Relaxed structures from a DFT study of an O vacancy near the interface of nitrided SiO2 on the polar faces of 4H-SiC

They can include metastable forms and reference structures, such as a clean host or a free molecule. Learned potentials proposed many of the starting structures, and made any amorphous part.

A periodic cell (C166H6N26O123Si244, charge +1, net moment 1 μB), relaxed in HSE06:
565
Lattice="10.6704 11.089 0 -11.524 11.089 0 -0.4669 -0.38 26.8402" pbc="T T T"
C -3.532 11.793 0.565
C 7.56 11.789 0.564
C 3.286 7.301 0.726
C 0.199 7.958 0.74
C -9.492 13.162 0.716
C 1.605 13.156 0.736
C 2.864 18.387 0.705
C -0.222 19.037 0.694
C -0.972 2.939 0.827
C -4.758 6.523 0.763
C -1.393 14.032 0.825
C -5.19 17.605 0.769
C 1.211 5.069 0.891
N -2.721 8.792 0.921
N 8.373 8.788 0.912
N -5.689 9.57 0.895
N 5.404 9.568 0.899
N -0.553 10.974 0.931
N 10.544 10.973 0.918
N -6.516 12.471 0.948
C 0.788 16.152 0.886
N -1.846 5.831 1.039
N -8.646 10.254 0.96
N 2.449 10.253 0.975
N 4.58 12.468 0.953
N -4.428 14.7 0.999
N 6.67 14.7 0.998
N -7.33 15.379 0.997
N 3.769 15.377 0.999
N -2.277 16.915 1.033
Si -6.069 7.859 1.307
Si 5.027 7.857 1.313
Si -1.053 9.297 1.34
Si -3.993 10.011 1.282
Si 7.102 10.008 1.28
Si -1.793 12.227 1.335
Si 9.302 12.223 1.331
Si 1.565 19.643 1.347
Si -1.478 20.379 1.315
Si 0.764 3.338 1.443
Si 2.945 5.522 1.449
Si -3.051 7.082 1.428
Si 1.99 8.557 1.371
Si -6.957 10.762 1.385
Si 4.139 10.761 1.392
Si -9.946 11.42 1.369
Si 1.15 11.418 1.386
Si -4.841 12.995 1.373
Si 6.255 12.994 1.373
Si -7.763 13.684 1.382
Si 3.335 13.682 1.389
Si 0.339 14.426 1.449
Si 2.52 16.611 1.444
Si -3.479 18.167 1.422
Si -2.322 4.14 1.459
Si -0.161 6.256 1.508
Si -2.749 15.228 1.456
Si -5.681 15.869 1.461
Si 5.417 15.871 1.455
Si -0.588 17.342 1.486
C -6.104 7.776 3.217
C 4.993 7.776 3.222
C -0.975 9.245 3.242
C -3.969 10.033 3.207
C 7.128 10.031 3.204
C -1.841 12.226 3.235
C 9.255 12.223 3.231
C 1.565 19.589 3.242
C -1.399 20.33 3.224
C 0.746 3.336 3.308
C -2.267 4.09 3.321
C 2.881 5.568 3.314
C -3.12 7.06 3.3
C 1.99 8.502 3.259
C -6.956 10.736 3.268
C 4.141 10.736 3.274
C -9.946 11.472 3.259
C 1.151 11.472 3.272
C -4.814 12.947 3.261
C 6.284 12.947 3.261
C -7.812 13.683 3.274
C 3.286 13.683 3.28
C 0.32 14.426 3.313
C -2.693 15.179 3.32
C -5.669 15.919 3.323
C 5.429 15.921 3.319
C 2.455 16.657 3.311
C -0.547 17.379 3.335
C -3.548 18.148 3.295
C -0.122 6.289 3.351
Si 0.299 1.606 3.895
Si 2.453 3.831 3.925
Si -0.551 4.561 3.94
Si -3.542 5.332 3.938
Si 4.583 6.065 3.921
Si 1.59 6.79 3.929
Si -1.411 7.542 3.926
Si -4.401 8.302 3.876
Si 6.698 8.3 3.876
Si -7.389 9.008 3.876
Si 3.709 9.009 3.884
Si 0.72 9.744 3.896
Si -2.262 10.492 3.867
Si 8.837 10.487 3.859
Si -5.249 11.232 3.894
Si 5.849 11.231 3.895
Si -8.239 11.961 3.902
Si 2.86 11.962 3.91
Si -0.128 12.697 3.902
Si -3.118 13.444 3.906
Si 7.98 13.443 3.904
Si -6.098 14.18 3.911
Si 5 14.182 3.913
Si 2.027 14.922 3.928
Si -0.977 15.653 3.937
Si -3.968 16.42 3.936
Si 4.156 17.155 3.919
Si 1.163 17.879 3.92
Si -1.836 18.629 3.917
Si 0.295 20.831 3.881
C 0.299 1.607 5.785
C 2.447 3.835 5.806
C -0.549 4.568 5.816
C -3.542 5.326 5.816
C 4.58 6.064 5.805
C 1.587 6.792 5.814
C -1.412 7.539 5.809
C -4.405 8.285 5.782
C 6.694 8.284 5.781
C -7.388 9.005 5.782
C 3.71 9.005 5.788
C 0.725 9.738 5.789
C -2.264 10.482 5.77
C 8.835 10.48 5.763
C -5.25 11.228 5.793
C 5.848 11.227 5.793
C -8.235 11.963 5.795
C 2.862 11.963 5.801
C -0.128 12.698 5.792
C -3.113 13.441 5.796
C 7.984 13.44 5.794
C -6.092 14.182 5.798
C 5.005 14.183 5.8
C 2.02 14.925 5.809
C -0.975 15.659 5.814
C -3.967 16.415 5.814
C 4.152 17.154 5.804
C 1.16 17.881 5.808
C -1.837 18.627 5.801
C 0.299 20.826 5.778
Si 0.736 3.333 6.411
Si -2.266 4.083 6.41
Si 2.877 5.563 6.419
Si -0.13 6.304 6.415
Si -3.122 7.052 6.425
Si -6.105 7.785 6.423
Si 4.995 7.785 6.423
Si 2.007 8.515 6.429
Si -0.982 9.26 6.419
Si -3.971 10 6.414
Si 7.129 9.999 6.411
Si -6.958 10.729 6.416
Si 4.141 10.73 6.419
Si -9.943 11.458 6.4
Si 1.153 11.461 6.407
Si -1.835 12.2 6.402
Si 9.263 12.198 6.396
Si -4.818 12.949 6.422
Si 6.279 12.949 6.421
Si -7.796 13.688 6.413
Si 3.3 13.69 6.417
Si 0.309 14.425 6.416
Si -2.691 15.174 6.412
Si -5.671 15.912 6.425
Si 5.423 15.913 6.427
Si 2.448 16.654 6.42
Si -0.555 17.394 6.415
Si -3.545 18.14 6.423
Si 1.58 19.603 6.425
Si -1.407 20.347 6.414
C -1.408 1.102 8.275
C 0.736 3.334 8.292
C -2.272 4.088 8.281
C -5.252 4.821 8.316
C 2.88 5.561 8.296
C -0.135 6.309 8.291
C -3.119 7.045 8.317
C -6.106 7.777 8.315
C 4.994 7.777 8.313
C -9.092 8.511 8.324
C 2.006 8.512 8.326
C -0.98 9.261 8.313
C -3.971 9.994 8.308
C 7.127 9.994 8.305
C -6.958 10.725 8.313
C 4.139 10.727 8.316
C -9.94 11.452 8.28
C 1.156 11.453 8.287
C -1.834 12.192 8.281
C -4.817 12.95 8.311
C 6.279 12.95 8.311
C -7.79 13.69 8.29
C 3.305 13.691 8.296
C 0.31 14.425 8.298
C -2.696 15.177 8.284
C -5.674 15.909 8.312
C 2.45 16.651 8.298
C -0.56 17.398 8.291
C -3.542 18.134 8.315
C -1.404 20.349 8.307
Si -1.006 2.836 8.861
Si -3.968 3.591 8.934
Si 1.164 5.093 8.881
Si -1.833 5.803 8.926
Si -4.827 6.546 8.944
Si 0.291 8.022 8.947
Si -2.686 8.772 8.94
Si -5.678 9.494 8.947
Si 5.421 9.495 8.945
Si -11.64 10.982 8.932
Si -0.543 10.983 8.938
Si -3.537 11.717 8.935
Si 7.56 11.717 8.932
Si -6.526 12.453 8.937
Si 4.57 12.454 8.939
Si -9.487 13.164 8.882
Si 1.608 13.165 8.89
Si -1.431 13.925 8.868
Si -4.391 14.68 8.935
Si -7.376 15.413 8.941
Si 3.714 15.415 8.947
Si 0.737 16.185 8.891
Si -2.255 16.893 8.932
Si -5.25 17.634 8.941
Si -3.111 19.861 8.938
Si -7.81 7.278 8.957
Si 3.289 7.279 8.951
Si -8.667 10.234 8.953
Si 2.43 10.236 8.953
Si -0.135 19.11 8.951
C -1.013 2.833 10.71
C 1.167 5.104 10.741
C -9.475 13.153 10.742
C -1.438 13.92 10.717
C -3.961 3.595 10.828
C -1.83 5.798 10.827
C -4.824 6.542 10.84
C -2.683 8.778 10.836
C -5.682 9.481 10.848
C 5.415 9.482 10.845
C -11.631 10.991 10.837
C -0.536 10.987 10.847
C -3.535 11.72 10.833
C 7.562 11.721 10.829
C -6.529 12.451 10.831
C 4.566 12.453 10.835
C 1.618 13.15 10.753
C -4.384 14.684 10.829
C -7.372 15.413 10.847
C 0.738 16.194 10.752
C -2.251 16.887 10.834
C -5.247 17.631 10.836
C -3.108 19.867 10.831
C -7.818 7.267 10.864
C 3.281 7.269 10.858
C 0.279 8.016 10.858
C -8.673 10.226 10.864
C 2.424 10.229 10.866
C 3.715 15.413 10.854
C -0.147 19.104 10.859
Si 0.733 3.33 11.128
Si 0.305 14.421 11.143
Si -1.387 1.142 11.43
Si -2.233 4.061 11.428
Si -3.109 7.046 11.427
Si 7.121 9.998 11.448
Si -1.816 12.23 11.437
Si -4.823 12.96 11.436
Si 6.273 12.96 11.435
Si -2.657 15.15 11.435
Si -3.531 18.135 11.43
Si -5.24 4.817 11.466
Si 2.851 5.534 11.465
Si -0.125 6.271 11.462
Si -6.113 7.749 11.491
Si 4.989 7.749 11.483
Si -9.113 8.493 11.484
Si 1.986 8.498 11.469
Si -0.981 9.277 11.473
Si -3.979 9.999 11.453
Si -6.957 10.724 11.458
Si 4.142 10.725 11.457
Si -9.932 11.481 11.495
Si 1.162 11.479 11.505
Si -7.816 13.686 11.451
Si 3.276 13.686 11.461
Si -5.656 15.908 11.471
Si 2.415 16.627 11.489
Si -0.547 17.364 11.487
Si -1.405 20.368 11.47
C 0.736 3.324 12.852
C 0.307 14.41 12.867
C -1.368 1.172 13.33
C -3.1 7.054 13.297
C -3.986 10.007 13.342
C 7.111 10.008 13.335
C -6.959 10.709 13.349
C -1.796 12.253 13.337
C -4.839 12.971 13.306
C 6.257 12.971 13.306
C -3.523 18.146 13.294
C -2.197 4.05 13.353
C -5.206 4.824 13.376
C 2.832 5.494 13.397
C -0.133 6.244 13.412
C -6.13 7.718 13.416
C 4.971 7.716 13.406
C -9.131 8.483 13.369
C 1.968 8.486 13.363
C -0.989 9.301 13.396
C 4.136 10.708 13.351
C -7.832 13.699 13.36
C 3.257 13.695 13.371
C -2.619 15.134 13.353
C -5.615 15.918 13.387
C 2.394 16.587 13.429
C -0.555 17.338 13.441
C -1.412 20.401 13.379
C -9.93 11.505 13.486
C 1.16 11.493 13.512
Si 0.363 1.835 13.876
Si -2.691 2.354 13.918
Si 2.218 3.73 13.859
Si -0.373 4.373 13.872
Si -3.46 5.321 13.888
Si -1.419 7.567 13.937
Si -7.417 8.981 13.926
Si 3.694 8.977 13.91
Si -2.297 10.552 13.948
Si 8.805 10.552 13.936
Si -5.269 11.25 13.941
Si 5.831 11.248 13.938
Si -0.072 12.927 13.895
Si -3.117 13.443 13.92
Si 1.781 14.822 13.883
Si -0.8 15.469 13.892
Si -3.855 16.419 13.916
Si -1.845 18.671 13.95
Si 4.556 5.956 14.039
Si 1.569 6.725 13.987
Si -4.402 8.263 13.962
Si 6.704 8.262 13.96
Si -8.187 11.976 13.997
Si 2.908 11.973 14.007
Si -6.1 14.215 13.98
Si 4.991 14.211 13.983
Si -6.551 5.957 14.052
Si -10.381 9.742 14.061
Si 0.709 9.728 14.068
Si 1.138 17.821 14.083
C 0.754 3.304 15.164
C 0.305 14.387 15.181
H -4.371 8.255 15.444
H 6.71 8.257 15.441
O -3.243 5.453 15.516
O -7.615 8.944 15.547
O 3.492 8.911 15.542
O -3.56 16.543 15.529
O -2.707 2.191 15.558
O -2.533 10.721 15.593
O 8.552 10.739 15.57
O -7.877 12.063 15.619
O 3.219 12.051 15.63
O -3.127 13.268 15.559
O 4.529 5.667 15.682
N -1.571 7.723 15.683
N -5.217 11.499 15.685
N 5.876 11.499 15.681
N -6.145 14.194 15.742
N 4.95 14.192 15.748
O 4.131 16.759 15.694
N -2.017 18.868 15.662
N 1.611 6.765 15.774
N 0.726 9.353 15.844
N 0.304 20.521 15.805
N 1.207 17.891 15.862
Si 2.143 8.389 16.242
Si -3.597 11.838 16.186
Si 7.498 11.842 16.181
H 0.744 3.25 16.253
Si -8.973 8.448 16.282
Si -6.462 12.557 16.282
Si 4.637 12.554 16.285
H 0.288 14.363 16.268
Si -2.167 6.266 16.377
Si -2.527 17.41 16.421
O -0.797 5.342 16.523
Si -0.626 8.713 16.709
Si -6.51 15.582 16.721
Si 4.585 15.579 16.731
O -1.157 16.537 16.692
Si -1.047 19.868 16.689
Si 0.605 6.052 16.93
Si 0.185 17.354 17.177
O -4.983 5.173 17.729
O -5.403 16.273 17.694
O -3.293 17.856 17.742
O -0.399 18.779 17.716
O -2.824 6.678 17.762
O -0.036 7.451 17.775
O 2.522 8.327 17.786
O -8.528 8.468 17.811
O -3.587 11.947 17.766
O 7.487 11.953 17.759
O -7.597 15.019 17.83
O 3.497 15.007 17.835
O -1.75 20.784 17.822
O -1.233 9.562 17.921
O -6.611 12.609 17.897
O 4.488 12.6 17.902
O 1.102 5.535 18.407
Si -4.209 6.334 18.528
Si -4.634 17.429 18.514
O 0.729 16.755 18.607
O -5.07 7.693 18.676
O 5.978 7.671 18.694
Si -7.515 13.674 18.748
Si 3.574 13.662 18.747
O 0.311 0.64 18.808
O -0.163 11.722 18.848
O 2.096 13.036 18.936
O -8.997 13.078 18.966
Si -1.496 21.563 19.209
Si 0.384 6.714 19.316
Si 2.483 8.83 19.303
O 6.039 10.333 19.316
O -5.082 10.351 19.3
O 2.038 10.371 19.308
Si -1.077 10.45 19.264
Si -3.899 11.464 19.263
Si 7.207 11.468 19.262
Si -8.621 8.859 19.357
O -8.987 10.431 19.43
Si -9.788 11.831 19.577
Si 1.3 11.803 19.552
Si -5.545 8.843 19.723
Si 5.551 8.833 19.732
O -2.54 10.77 19.758
O 8.59 10.851 19.771
O -3.638 5.827 19.947
O 3.944 8.754 19.936
O -4.075 16.887 19.92
O 1.41 7.757 19.995
O -7.13 8.735 19.956
Si 0.257 17.474 20.026
O -0.913 6.196 20.107
O -4.066 12.804 20.137
O 6.995 12.818 20.119
O -1.379 17.31 20.124
O 1.01 18.932 20.082
O -6.882 13.879 20.21
O 4.178 13.866 20.221
O -0.366 9.794 20.598
O -0.795 20.919 20.56
Si -2.712 16.604 20.749
O -2.157 3.884 20.845
Si -2.288 5.502 20.764
O -2.581 14.977 20.852
O -4.851 8.481 21.126
O 6.186 8.461 21.155
O 1.039 11.913 21.154
O -10.129 11.986 21.166
Si -3.179 2.699 21.324
Si -3.587 13.797 21.335
O 0.763 16.765 21.397
Si -6.38 13.703 21.732
Si 4.703 13.708 21.739
Si -10.891 10.699 21.829
Si 0.23 10.677 21.857
O -4.962 14.474 21.875
O 6.124 14.486 21.859
O -2.477 6.121 22.228
O -3.46 10.435 22.162
O 7.601 10.42 22.15
O -6.063 12.17 22.165
O 5.037 12.179 22.172
O -2.967 17.207 22.216
O -2.458 1.836 22.488
Si -4.461 9.222 22.49
Si 6.604 9.212 22.508
O -2.867 12.939 22.506
O -7.518 14.213 22.738
O -0.581 0.055 22.772
O 1.266 9.912 22.833
O -9.828 9.95 22.795
O -0.979 11.18 22.768
O 3.574 14.217 22.755
Si 1.256 5.899 23.033
Si -2.538 11.438 23.016
Si 8.534 11.418 23
Si 0.865 16.878 23.002
O -5.747 9.822 23.249
O 5.322 9.827 23.264
O 1.857 4.435 23.356
O -3.718 8.161 23.406
O 7.342 8.158 23.433
Si -3.348 6.61 23.492
O 2.348 6.993 23.501
Si -6.218 11.333 23.542
Si 4.863 11.342 23.547
O 1.424 15.468 23.524
Si -3.796 17.694 23.492
O 1.903 18.022 23.461
O -4.688 5.722 23.669
O -5.135 16.806 23.686
O 3.297 11.338 23.85
O -0.523 17.198 23.752
O -0.091 6.149 23.865
O -7.777 11.319 23.876
Si 3.162 3.711 23.97
Si 2.769 14.764 24.036
Si -9.05 10.384 24.155
Si 2.051 10.387 24.182
O -2.885 11.112 24.577
O 8.175 11.105 24.561
O 4.151 4.734 24.736
O -6.512 7.329 24.667
O 4.604 7.35 24.73
Si -5.798 5.882 24.828
Si 5.282 5.88 24.84
O -2.48 6.543 24.83
Si -8.106 7.541 24.794
Si 3.014 7.576 24.843
O -5.363 11.954 24.788
O 5.706 11.958 24.802
O 3.784 15.784 24.77
O -2.885 17.628 24.803
O -8.532 9.075 24.921
O 2.607 9.113 24.975
O -8.947 13.71 25.012
O -9.995 11.262 25.118
O 1.091 11.253 25.136
O 2.225 13.65 25.076
Si -1.4 17.142 25.11
O -0.074 2.17 25.227
Si -1.009 6.056 25.186
O -0.47 13.274 25.236
O -2.834 2.358 25.372
O -3.242 13.454 25.371
O -1.154 4.471 25.513
Si 7.169 11.948 25.529
Si -3.908 11.955 25.531
O -1.552 15.567 25.493
Si 1.417 1.69 25.674
Si 1.007 12.769 25.701
Si -1.785 14.009 25.85
Si -1.38 2.908 25.854
O 2.126 17.822 26.139
O -0.726 18.232 26.141
O -4.992 5.893 26.22
O 2.534 6.754 26.16
O -0.332 7.156 26.195
O -5.437 16.932 26.231
H 0.781 4.7 26.642
H 0.359 15.776 26.637
